Relaxed structures from a DFT study of the Ga vacancy at the threading mixed (a+c) dislocation in GaN (P63mc)

They can include metastable forms and reference structures, such as a clean host or a free molecule. Learned potentials proposed many of the starting structures, and made any amorphous part.

The defect in the dipole's cell (Ga335N336, charge -1), relaxed in r2SCAN:
671
Lattice="19.2073 -19.3712 2.4399 18.9034 19.3712 -3.2153 0 0 10.3674" pbc="T T T"
N 16.953 11.993 -1.873
N 21.715 9.214 -1.756
N 20.169 11.984 -1.755
N 23.337 11.994 -1.782
N 15.476 14.838 -1.832
N 18.723 14.768 -1.67
Ga 13.674 10.17 -1.56
N 21.917 14.762 -1.64
N 20.621 17.535 -1.451
N 17.444 17.57 -1.472
Ga 28.041 7.476 -1.422
Ga 16.893 10.12 -1.276
Ga 26.454 10.167 -1.346
Ga 15.335 12.95 -1.329
Ga 24.923 7.425 -1.153
Ga 23.304 10.159 -1.159
Ga 24.938 12.916 -1.177
Ga 18.555 7.352 -1.128
Ga 21.769 7.388 -1.058
Ga 20.118 10.134 -1.139
Ga 18.57 12.901 -1.134
Ga 21.773 12.908 -1.087
Ga 26.629 4.718 -1.002
Ga 17.144 15.702 -1.02
Ga 20.351 15.673 -0.95
Ga 20.353 4.614 -0.887
Ga 23.525 4.648 -0.889
Ga 35.332 0.98 -0.682
Ga 28.598 2.139 -0.701
Ga 19.069 18.454 -0.743
Ga 32.245 1.26 -0.635
Ga 19.155 1.823 -0.605
Ga 22.322 1.864 -0.603
Ga 25.485 1.91 -0.648
N 32.44 4.718 -0.643
Ga 30.314 -0.445 -0.514
Ga 21.069 -0.928 -0.28
Ga 24.232 -0.89 -0.299
Ga 27.372 -0.804 -0.317
Ga 34.1 3.809 -0.307
N 7.063 4.641 -0.298
Ga 12.849 0.542 -0.125
N 10.338 4.577 -0.124
N 8.85 7.397 -0.075
Ga 26.217 -3.629 0.034
Ga 9.875 0.843 0.023
Ga 3.554 0.92 0.026
Ga 6.722 0.913 0.025
N 31.306 -4.394 0.095
N 10.516 10.209 0.09
Ga 29.501 -3.539 0.24
Ga 5.423 3.697 0.24
N 12.112 7.327 0.211
Ga 16.793 -3.797 0.311
Ga 8.639 3.666 0.317
N 29.561 4.816 0.311
N 13.694 4.418 0.389
Ga 7.196 6.47 0.436
N 13.719 10.181 0.414
Ga 11.915 3.58 0.547
N 28.017 7.462 0.519
Ga 31.183 3.995 0.598
Ga 10.419 6.416 0.628
N 15.331 7.282 0.592
N 26.419 10.177 0.601
N 15.373 12.969 0.64
Ga 31.269 -6.281 0.712
N 12.198 -4.766 0.718
N 16.919 10.122 0.691
Ga 15.394 -6.584 0.814
N 18.576 7.33 0.836
N 24.915 7.413 0.792
N 20.122 10.133 0.819
N 23.289 10.163 0.792
N 18.572 12.917 0.827
N 24.898 12.943 0.773
N 10.634 -7.426 0.885
N 17.148 4.506 0.944
N 26.673 4.683 0.945
N 21.779 7.372 0.897
Ga 12.076 9.21 0.857
N 21.752 12.926 0.868
N 17.127 15.73 0.942
N 33.474 -1.667 0.96
Ga 13.668 6.291 1.009
Ga 29.649 6.581 0.973
N 20.32 15.704 1.007
N 20.388 4.582 1.074
N 23.561 4.621 1.063
Ga 28.035 9.271 1.103
Ga 13.688 12.064 1.061
N 7.548 -7.386 1.247
Ga 13.842 -4.063 1.176
Ga 33.122 -3.536 1.222
N 28.654 2.072 1.246
Ga 15.274 9.177 1.186
N 19.035 18.497 1.211
Ga 12.271 -6.58 1.325
N 9.22 -4.66 1.267
N 35.354 1.027 1.274
N 32.272 1.29 1.28
N 25.511 1.876 1.307
Ga 16.929 11.986 1.345
N 30.285 -0.501 1.408
N 16.023 1.631 1.365
N 19.182 1.78 1.355
N 22.35 1.834 1.355
Ga 16.959 6.404 1.414
Ga 26.529 6.535 1.39
Ga 18.514 9.202 1.411
Ga 24.891 9.247 1.374
Ga 15.437 14.808 1.385
Ga 10.684 -9.228 1.506
N 6.155 -4.608 1.495
Ga 21.725 9.225 1.475
Ga 20.156 11.979 1.471
Ga 23.342 11.991 1.451
N 11.2 -1.981 1.561
N 27.377 -0.838 1.627
Ga 15.649 3.499 1.619
Ga 28.338 3.919 1.626
N 34.138 3.873 1.63
Ga 20.206 6.452 1.571
Ga 23.395 6.479 1.563
Ga 21.897 14.748 1.588
Ga 18.693 14.75 1.551
N 4.888 -1.832 1.748
N 8.052 -1.847 1.678
N 14.769 -1.358 1.708
N 17.911 -1.058 1.73
N 21.09 -0.965 1.677
N 24.252 -0.922 1.655
Ga 35.124 -0.85 1.702
Ga 25.19 3.735 1.742
Ga 9.16 -6.499 1.785
Ga 10.826 -3.819 1.845
N 12.834 0.571 1.805
Ga 18.838 3.653 1.766
Ga 22.031 3.698 1.803
Ga 17.414 17.548 1.754
Ga 20.589 17.517 1.776
Ga 32.104 -0.588 1.858
N 19.874 -3.751 2.02
N 23.036 -3.712 1.95
N 26.248 -3.667 1.996
N 3.583 0.943 1.982
N 6.747 0.941 1.98
N 9.891 0.884 1.975
Ga 27.186 1.048 2.025
Ga 30.411 1.538 2.047
N 19.875 -14.721 2.138
N 23.05 -14.725 2.093
Ga 7.76 -3.706 2.132
Ga 17.684 0.827 2.118
Ga 20.824 0.91 2.099
Ga 23.993 0.953 2.079
Ga 33.839 2.032 2.053
N 21.612 -11.981 2.235
N 24.814 -11.969 2.232
N 23.259 -9.225 2.243
N 21.617 -6.488 2.178
N 24.813 -6.457 2.168
N 16.77 -3.879 2.249
Ga 4.624 -3.691 2.248
N 29.528 -3.556 2.186
N 5.452 3.721 2.199
N 16.752 -14.649 2.269
N 20.08 -9.247 2.329
N 26.479 -9.195 2.31
N 28.055 -6.392 2.324
Ga 29.06 -1.644 2.342
Ga 14.655 0.579 2.256
N 8.671 3.7 2.28
N 18.452 -11.968 2.37
N 18.465 -6.54 2.355
Ga 19.564 -1.886 2.446
Ga 22.728 -1.839 2.398
Ga 25.897 -1.782 2.398
Ga 12.882 -1.404 2.406
Ga 9.701 -1.001 2.38
Ga 6.512 -0.929 2.44
N 31.152 3.619 2.409
N 7.221 6.489 2.397
Ga 19.594 -18.448 2.485
Ga 16.396 -2.033 2.534
Ga 3.335 -0.922 2.47
N 11.948 3.597 2.505
N 16.918 -9.261 2.579
N 10.457 6.432 2.595
Ga 21.447 -15.682 2.684
N 15.3 -11.949 2.656
N 31.335 -6.289 2.693
Ga 21.494 -4.624 2.687
Ga 24.677 -4.579 2.671
Ga 11.559 1.701 2.709
Ga 2.028 1.849 2.698
Ga 8.375 1.819 2.713
Ga 5.198 1.852 2.69
Ga 32.713 4.702 2.688
Ga 18.294 -15.668 2.764
Ga 23.203 -12.908 2.823
Ga 23.233 -7.371 2.833
N 15.334 -6.554 2.753
Ga 27.942 -4.481 2.804
N 12.114 9.2 2.83
Ga 20.036 -12.921 2.89
Ga 21.682 -10.156 2.909
Ga 24.864 -10.125 2.894
Ga 20.081 -7.413 2.931
Ga 26.441 -7.322 2.895
Ga 18.387 -4.687 2.85
Ga 7.082 4.615 2.924
N 29.63 6.39 2.929
Ga 28.077 -10.11 3.025
N 13.776 -9.231 2.981
N 13.724 -3.773 2.993
N 13.736 6.302 2.988
N 27.996 9.196 3.042
N 13.714 12.07 3.035
Ga 16.907 -12.89 3.09
Ga 18.534 -10.168 3.073
Ga 29.676 -7.266 3.131
Ga 10.348 4.534 3.089
Ga 8.84 7.381 3.14
N 12.179 -11.879 3.18
Ga 16.957 -7.448 3.209
N 33.108 -3.532 3.177
N 15.308 9.173 3.159
N 12.21 -6.521 3.265
Ga 15.315 -4.719 3.318
Ga 31.346 -4.407 3.338
N 26.49 6.484 3.326
N 24.866 9.223 3.32
Ga 10.484 10.199 3.301
N 16.951 11.997 3.312
Ga 13.787 -12.849 3.445
Ga 15.391 -10.164 3.394
N 10.633 -9.2 3.447
N 16.989 6.381 3.381
Ga 12.076 7.302 3.42
N 18.53 9.195 3.373
N 21.721 9.212 3.428
N 20.17 11.984 3.429
N 23.34 11.99 3.401
N 15.468 14.853 3.358
N 15.556 3.524 3.546
N 20.199 6.427 3.529
N 23.371 6.446 3.514
N 18.722 14.77 3.514
N 21.918 14.761 3.543
N 28.366 3.863 3.605
Ga 13.76 4.426 3.637
Ga 13.675 10.171 3.624
Ga 13.836 -7.445 3.652
N 9.102 -6.459 3.728
N 35.1 -0.803 3.655
N 18.794 3.625 3.724
N 25.161 3.69 3.688
Ga 28.135 7.378 3.723
N 20.621 17.537 3.733
N 17.445 17.578 3.713
N 10.732 -3.734 3.782
N 32.077 -0.561 3.788
N 21.993 3.661 3.758
Ga 15.299 7.293 3.802
Ga 26.478 10.136 3.837
Ga 12.267 -10.109 3.855
Ga 30.203 4.575 3.889
Ga 16.895 10.122 3.907
Ga 15.332 12.959 3.854
Ga 12.346 -4.725 3.962
N 23.932 0.907 4.036
N 27.112 0.997 3.982
N 30.282 1.33 3.968
N 33.798 2.104 4
Ga 24.955 7.417 4.032
Ga 20.123 10.133 4.044
Ga 23.315 10.153 4.024
Ga 18.571 12.902 4.05
Ga 24.946 12.905 4.006
Ga 10.708 -7.415 4.128
N 7.697 -3.658 4.079
N 17.634 0.793 4.067
N 20.771 0.866 4.053
Ga 26.728 4.723 4.136
Ga 18.561 7.352 4.055
Ga 21.783 7.385 4.125
Ga 21.776 12.906 4.097
N 4.577 -3.655 4.201
Ga 33.455 -1.703 4.205
N 14.621 0.555 4.19
Ga 17.104 4.56 4.157
Ga 17.143 15.707 4.163
Ga 20.352 15.674 4.233
N 28.951 -1.767 4.281
N 12.828 -1.324 4.343
N 9.643 -0.95 4.34
Ga 20.369 4.614 4.295
Ga 23.573 4.643 4.287
N 19.621 -18.42 4.44
N 19.513 -1.935 4.401
N 22.675 -1.887 4.352
N 25.839 -1.839 4.351
N 3.29 -0.883 4.425
N 6.457 -0.884 4.397
Ga 19.069 18.457 4.441
Ga 7.58 -7.39 4.491
Ga 9.252 -4.688 4.51
N 16.394 -2.108 4.485
Ga 35.299 1.004 4.495
Ga 32.154 1.305 4.55
Ga 25.494 1.914 4.545
Ga 28.632 2.091 4.468
N 21.473 -15.658 4.639
N 21.446 -4.66 4.64
N 24.646 -4.615 4.631
Ga 15.996 1.713 4.587
Ga 19.157 1.824 4.579
N 5.156 1.89 4.646
Ga 22.326 1.867 4.583
N 32.382 4.853 4.558
N 18.322 -15.638 4.715
Ga 6.149 -4.624 4.731
Ga 30.32 -0.541 4.688
N 11.496 1.782 4.667
N 1.981 1.889 4.652
N 8.337 1.866 4.67
N 20.04 -12.9 4.841
N 23.218 -12.891 4.779
N 23.215 -7.385 4.788
N 18.314 -4.737 4.795
N 27.928 -4.54 4.776
Ga 11.149 -2.068 4.794
N 21.673 -10.15 4.861
N 24.872 -10.122 4.853
N 20.041 -7.427 4.879
N 26.444 -7.341 4.858
Ga 8.021 -1.881 4.904
Ga 14.739 -1.278 4.946
Ga 21.069 -0.925 4.903
Ga 24.232 -0.886 4.884
Ga 27.378 -0.801 4.866
Ga 33.95 3.837 4.932
N 7.06 4.64 4.886
N 16.896 -12.856 5.032
N 18.508 -10.159 5.018
N 28.102 -10.112 4.991
Ga 4.858 -1.853 4.976
Ga 17.892 -0.996 4.952
N 29.711 -7.288 5.105
Ga 12.849 0.542 5.059
N 10.338 4.576 5.06
N 8.849 7.394 5.108
Ga 18.076 -17.501 5.185
N 16.896 -7.467 5.152
Ga 23.015 -3.676 5.177
Ga 26.223 -3.627 5.214
Ga 9.875 0.843 5.207
Ga 3.549 0.922 5.21
Ga 6.72 0.914 5.208
Ga 23.082 -14.752 5.323
N 15.35 -10.153 5.333
N 15.201 -4.808 5.255
N 31.307 -4.384 5.29
Ga 19.864 -3.711 5.252
N 10.515 10.203 5.273
Ga 19.922 -14.756 5.375
N 13.757 -12.829 5.373
Ga 21.619 -6.463 5.41
Ga 24.798 -6.43 5.393
Ga 29.502 -3.524 5.44
Ga 5.418 3.697 5.424
N 12.112 7.325 5.395
Ga 16.822 -14.707 5.531
Ga 21.64 -11.993 5.468
Ga 24.823 -11.978 5.457
Ga 23.265 -9.216 5.472
Ga 26.466 -9.19 5.531
Ga 28.022 -6.371 5.54
Ga 16.792 -3.798 5.495
Ga 8.637 3.666 5.501
Ga 18.503 -11.99 5.612
Ga 20.107 -9.241 5.566
N 13.761 -7.476 5.592
Ga 18.49 -6.511 5.595
N 13.697 4.416 5.574
Ga 7.194 6.469 5.62
N 13.719 10.18 5.598
Ga 11.915 3.579 5.731
N 28.03 7.405 5.666
N 12.202 -10.142 5.793
Ga 16.971 -9.271 5.82
Ga 10.418 6.414 5.811
N 15.331 7.282 5.775
N 26.427 10.16 5.781
N 15.37 12.97 5.822
Ga 15.374 -11.979 5.902
Ga 31.27 -6.279 5.898
N 12.197 -4.774 5.901
N 16.919 10.122 5.874
Ga 15.394 -6.589 5.998
N 29.852 4.591 6.039
N 18.576 7.33 6.019
N 24.921 7.41 5.98
Ga 12.076 9.208 6.04
N 20.123 10.132 6.002
N 23.291 10.161 5.975
N 18.572 12.916 6.01
N 24.901 12.936 5.955
N 10.64 -7.445 6.068
N 17.148 4.506 6.127
N 26.618 4.694 6.071
N 21.779 7.372 6.08
N 21.753 12.925 6.051
N 17.125 15.727 6.124
Ga 13.841 -9.273 6.226
N 33.473 -1.625 6.166
N 23.555 4.617 6.241
Ga 13.668 6.29 6.193
Ga 29.656 6.532 6.154
Ga 13.685 12.063 6.243
N 20.32 15.702 6.19
N 20.386 4.581 6.256
Ga 28.04 9.232 6.264
Ga 12.288 -11.947 6.412
N 7.557 -7.407 6.434
Ga 13.841 -4.07 6.358
Ga 33.115 -3.502 6.409
N 28.648 1.983 6.399
Ga 15.274 9.177 6.369
N 19.034 18.493 6.395
Ga 12.271 -6.588 6.509
N 9.222 -4.669 6.45
N 35.339 1.04 6.453
N 32.199 1.362 6.497
N 16.023 1.631 6.549
N 19.183 1.78 6.539
N 22.352 1.832 6.54
N 25.526 1.871 6.506
Ga 16.928 11.986 6.527
N 30.312 -0.701 6.559
Ga 16.959 6.404 6.597
Ga 26.532 6.527 6.575
Ga 18.513 9.202 6.594
Ga 24.892 9.244 6.557
Ga 23.342 11.99 6.634
Ga 15.431 14.807 6.563
Ga 10.702 -9.25 6.694
N 6.158 -4.615 6.68
N 11.201 -1.984 6.744
Ga 28.164 3.793 6.695
Ga 23.394 6.476 6.741
Ga 21.726 9.224 6.657
Ga 20.156 11.978 6.654
Ga 18.692 14.748 6.734
N 24.252 -0.928 6.839
N 27.382 -0.875 6.818
Ga 15.645 3.5 6.799
Ga 20.205 6.452 6.753
Ga 21.897 14.746 6.772
N 8.053 -1.851 6.861
N 4.889 -1.835 6.932
N 14.77 -1.357 6.892
N 17.912 -1.057 6.914
N 21.09 -0.966 6.86
Ga 35.123 -0.843 6.887
Ga 18.836 3.653 6.949
Ga 25.167 3.73 6.933
N 34.02 3.898 6.865
Ga 17.412 17.539 6.936
Ga 9.165 -6.509 6.968
Ga 10.826 -3.823 7.028
N 12.833 0.569 6.989
Ga 22.025 3.697 6.984
Ga 20.589 17.514 6.959
N 18.023 -17.451 7.138
N 23.034 -3.714 7.134
Ga 32.059 -0.529 7.054
N 19.874 -3.751 7.204
N 26.244 -3.684 7.178
N 3.579 0.944 7.166
N 6.746 0.94 7.163
N 9.89 0.882 7.159
Ga 27.204 1.003 7.228
Ga 30.446 1.925 7.202
Ga 33.836 2.032 7.22
N 30.679 4.024 7.222
N 19.853 -14.724 7.327
N 23.041 -14.727 7.279
Ga 7.763 -3.711 7.315
Ga 17.684 0.827 7.302
Ga 20.825 0.909 7.283
Ga 23.997 0.948 7.262
N 21.605 -11.983 7.419
N 24.81 -11.972 7.416
N 23.256 -9.228 7.427
N 21.615 -6.489 7.362
N 24.809 -6.463 7.351
N 16.769 -3.878 7.432
Ga 4.626 -3.695 7.431
N 29.521 -3.613 7.403
Ga 14.655 0.579 7.44
N 5.446 3.721 7.382
N 16.689 -14.664 7.479
N 20.076 -9.249 7.513
N 26.475 -9.204 7.493
N 18.465 -6.537 7.539
N 28.047 -6.414 7.506
Ga 29.072 -1.689 7.543
N 8.669 3.7 7.464
N 18.44 -11.971 7.557
Ga 19.564 -1.885 7.63
Ga 22.727 -1.841 7.582
Ga 25.893 -1.8 7.579
Ga 12.884 -1.408 7.59
Ga 9.702 -1.003 7.563
Ga 6.512 -0.931 7.624
N 7.218 6.488 7.581
Ga 19.581 -18.441 7.668
Ga 16.397 -2.032 7.717
Ga 3.336 -0.923 7.653
N 11.947 3.596 7.688
Ga 32.435 4.694 7.694
N 15.282 -11.925 7.847
N 16.916 -9.253 7.763
N 10.455 6.432 7.779
Ga 21.433 -15.681 7.869
N 15.331 -6.552 7.937
N 31.334 -6.298 7.875
Ga 21.493 -4.625 7.871
Ga 24.671 -4.587 7.854
Ga 11.558 1.7 7.892
Ga 2.024 1.849 7.882
Ga 8.375 1.818 7.896
Ga 5.197 1.851 7.874
Ga 18.253 -15.665 7.953
Ga 23.198 -12.91 8.007
Ga 23.23 -7.375 8.017
Ga 18.386 -4.685 8.034
Ga 27.925 -4.513 7.99
N 12.112 9.199 8.014
Ga 20.025 -12.922 8.075
Ga 21.678 -10.158 8.094
Ga 24.861 -10.129 8.078
Ga 20.078 -7.415 8.115
Ga 26.435 -7.333 8.079
Ga 7.079 4.614 8.107
N 29.516 6.601 8.079
Ga 28.075 -10.114 8.209
N 13.767 -9.228 8.166
N 13.721 -3.772 8.174
N 13.734 6.302 8.171
N 27.962 9.248 8.212
N 13.713 12.067 8.219
Ga 16.877 -12.891 8.266
Ga 18.527 -10.17 8.258
Ga 29.674 -7.273 8.314
Ga 10.347 4.533 8.272
Ga 8.839 7.381 8.324
N 15.306 9.172 8.342
N 12.146 -11.869 8.361
Ga 16.956 -7.444 8.394
N 12.204 -6.52 8.449
N 33.096 -3.526 8.362
Ga 15.313 -4.717 8.501
Ga 31.318 -4.409 8.503
N 26.46 6.487 8.525
N 24.854 9.232 8.504
Ga 10.483 10.198 8.485
Ga 13.75 -12.847 8.648
Ga 15.386 -10.155 8.58
N 10.624 -9.199 8.632
N 28.064 3.74 8.62
N 16.984 6.381 8.564
Ga 12.074 7.302 8.604
N 18.527 9.195 8.556
N 15.55 3.523 8.727
N 20.19 6.427 8.711
N 23.349 6.447 8.693
Ga 13.831 -7.443 8.835
N 35.094 -0.811 8.84
Ga 13.756 4.426 8.82
Ga 29.606 4.826 8.753
N 9.099 -6.46 8.91
N 18.783 3.623 8.907
N 21.964 3.656 8.94
N 25.087 3.686 8.883
Ga 12.255 -10.109 9.04
N 10.73 -3.734 8.965
N 32.064 -0.539 8.986
Ga 15.297 7.293 8.985
Ga 12.344 -4.724 9.146
N 30.354 1.546 9.14
N 20.768 0.862 9.237
N 23.928 0.896 9.217
N 27.123 0.98 9.185
N 33.855 2.09 9.162
Ga 10.702 -7.416 9.313
N 7.696 -3.659 9.261
N 17.632 0.792 9.251
Ga 17.097 4.559 9.34
N 4.578 -3.658 9.383
Ga 33.439 -1.719 9.366
N 14.62 0.555 9.373
N 22.675 -1.891 9.536
N 25.842 -1.848 9.534
N 28.99 -1.73 9.493
N 12.827 -1.324 9.527
N 9.643 -0.951 9.523
N 19.612 -18.415 9.624
N 19.512 -1.937 9.585
N 3.291 -0.885 9.608
N 6.457 -0.885 9.58
Ga 7.583 -7.402 9.67
Ga 9.25 -4.689 9.693
N 16.394 -2.108 9.668
N 21.458 -15.657 9.823
N 21.444 -4.663 9.824
N 24.644 -4.618 9.815
Ga 15.994 1.713 9.77
N 1.989 1.887 9.835
N 5.159 1.89 9.829
N 18.279 -15.63 9.903
Ga 6.151 -4.628 9.914
N 11.497 1.782 9.851
N 8.338 1.866 9.853
N 20.028 -12.9 10.025
N 23.212 -12.891 9.962
N 21.67 -10.152 10.045
N 24.87 -10.123 10.037
N 23.213 -7.387 9.972
N 26.443 -7.341 10.044
N 18.313 -4.738 9.979
N 27.92 -4.54 9.96
Ga 11.148 -2.068 9.977
N 20.039 -7.43 10.062
Ga 8.02 -1.882 10.087
Ga 14.739 -1.278 10.13
Ga 17.891 -0.996 10.136
N 16.87 -12.851 10.209
N 18.501 -10.161 10.203
N 28.1 -10.113 10.175
Ga 4.859 -1.856 10.159
N 16.893 -7.469 10.337
N 29.708 -7.289 10.289
Ga 18.069 -17.496 10.369
N 15.2 -4.804 10.438
Ga 19.863 -3.713 10.436
Ga 23.013 -3.679 10.361
Ga 23.074 -14.752 10.505
N 15.338 -10.156 10.522
Ga 19.9 -14.756 10.555
N 13.698 -12.808 10.608
Ga 24.82 -11.979 10.641
Ga 21.617 -6.465 10.594
Ga 24.796 -6.431 10.578
Ga 16.762 -14.699 10.697
Ga 21.633 -11.995 10.651
Ga 20.102 -9.244 10.749
Ga 23.262 -9.218 10.656
Ga 26.465 -9.191 10.715
Ga 28.021 -6.371 10.726
Ga 18.486 -11.994 10.791
N 13.76 -7.466 10.775
Ga 18.488 -6.514 10.779
N 12.189 -10.106 10.979
Ga 16.964 -9.275 11.003
Ga 15.35 -11.988 11.08
Ga 13.837 -9.26 11.408
Ga 12.255 -11.895 11.612
N 18.041 -17.455 12.322
